Relaxed structures from a DFT study of one Cu atom on free-standing monolayer h-BN with a single B vacancy, at 6% biaxial tension

They can include metastable forms and reference structures, such as a clean host or a free molecule. Learned potentials proposed many of the starting structures, and made any amorphous part.

A slab (B35CuN36), relaxed in r2SCAN+rVV10:
72
Lattice="15.8962 0 0 -7.9481 13.7665 0 0 0 14" pbc="T T F"
B 5.337 0 6.748
B 7.947 0.002 6.746
B 10.557 0 6.748
N 5.313 1.532 6.749
N 7.947 1.531 6.747
N 10.581 1.532 6.749
B 6.627 2.298 6.748
B 9.266 2.298 6.748
N 3.982 3.836 6.749
N 6.626 3.826 6.748
N 9.268 3.826 6.748
N 11.911 3.836 6.749
N -1.349 3.894 6.75
N 1.347 3.894 6.75
B -2.67 4.623 6.748
B -0.001 4.635 6.749
B 2.667 4.623 6.748
B 5.303 4.592 6.748
B 7.947 4.589 6.747
B 10.59 4.592 6.748
N -2.657 6.137 6.746
N -0.001 6.145 6.746
N 2.654 6.137 6.746
N 5.299 6.118 6.747
N 7.947 6.115 6.748
N 10.595 6.118 6.747
B -1.329 6.897 6.746
B 1.326 6.897 6.746
B 3.974 6.883 6.746
B 6.623 6.877 6.748
B 9.271 6.877 6.748
B 11.92 6.883 6.746
N -3.962 8.399 6.746
N -1.322 8.415 6.746
N 1.32 8.415 6.746
N 3.96 8.398 6.746
N 6.617 8.399 6.749
N 9.277 8.399 6.749
B -5.28 9.144 6.748
B 5.278 9.144 6.748
B -2.641 9.169 6.745
B -0.001 9.178 6.746
B 2.638 9.169 6.746
N -5.251 10.652 6.749
N -2.628 10.695 6.745
N -0.001 10.703 6.746
N 2.626 10.695 6.746
N 5.249 10.652 6.75
B -3.936 11.45 6.749
B 3.933 11.45 6.749
B -1.313 11.468 6.745
B 1.311 11.468 6.746
N -3.903 12.987 6.75
N -1.307 12.998 6.746
N 1.304 12.998 6.746
N 3.9 12.987 6.75
N 2.668 1.541 6.758
N 13.226 1.541 6.758
N -0.001 1.8 6.84
B 3.984 2.301 6.751
B 11.91 2.301 6.751
B -1.353 2.385 6.768
B 1.351 2.385 6.768
B 7.947 9.164 6.75
N 7.947 10.684 6.758
B -6.56 11.404 6.768
B 6.558 11.404 6.768
N -6.391 12.867 6.84
N 6.389 12.867 6.84
B -5.209 13.745 6.768
B 5.206 13.745 6.768
Cu -0.001 0 7.255

A slab (B35N36, net moment 1 μB), relaxed in r2SCAN+rVV10:
71
Lattice="15.8962 0 0 -7.9481 13.7665 0 0 0 14" pbc="T T F"
N 2.648 1.519 0.017
N 5.292 1.511 0.023
N 7.927 1.509 0.025
N 10.561 1.512 0.023
N 13.202 1.523 0.018
N -0.026 1.871 0.009
B 1.347 2.348 0.016
B 3.968 2.281 0.02
B 6.608 2.276 0.024
B 9.245 2.277 0.024
B 11.884 2.284 0.021
B 14.503 2.352 0.016
N 3.963 3.813 0.022
N 6.606 3.804 0.024
N 9.247 3.804 0.024
N 11.889 3.815 0.023
N -1.372 3.875 0.021
N 1.327 3.872 0.021
B -0.022 4.613 0.023
B 2.647 4.6 0.023
B 5.284 4.569 0.024
B 7.926 4.566 0.025
B 10.569 4.57 0.024
B 13.205 4.602 0.023
N -2.677 6.115 0.025
N -0.021 6.124 0.025
N 2.635 6.115 0.025
N 5.279 6.095 0.025
N 7.927 6.091 0.025
N 10.575 6.095 0.025
B -1.348 6.875 0.025
B 1.306 6.875 0.025
B 3.955 6.861 0.025
B 6.603 6.853 0.025
B 9.251 6.853 0.025
B 11.9 6.86 0.025
N -3.982 8.375 0.026
N -1.341 8.393 0.026
N 1.301 8.394 0.026
N 3.942 8.377 0.025
N 6.598 8.375 0.023
N 9.257 8.374 0.024
B -2.66 9.147 0.026
B 2.62 9.148 0.026
B 5.26 9.122 0.024
B 7.928 9.135 0.022
B 10.597 9.12 0.024
B -0.02 9.156 0.026
N -5.269 10.626 0.023
N 5.232 10.631 0.023
N -2.647 10.672 0.026
N -0.02 10.681 0.026
N 2.608 10.673 0.026
N 7.929 10.657 0.019
B -3.955 11.426 0.024
B -1.332 11.445 0.026
B 1.293 11.446 0.026
B 3.916 11.429 0.024
B 6.564 11.374 0.02
B 9.297 11.369 0.017
N -6.332 12.793 0.009
N 6.298 12.804 0.019
N -3.923 12.964 0.022
N -1.327 12.976 0.025
N 1.286 12.976 0.025
N 3.883 12.967 0.022
B -5.233 13.744 0.016
B -2.632 13.744 0.023
B -0.021 13.746 0.025
B 2.591 13.746 0.023
B 5.193 13.749 0.019
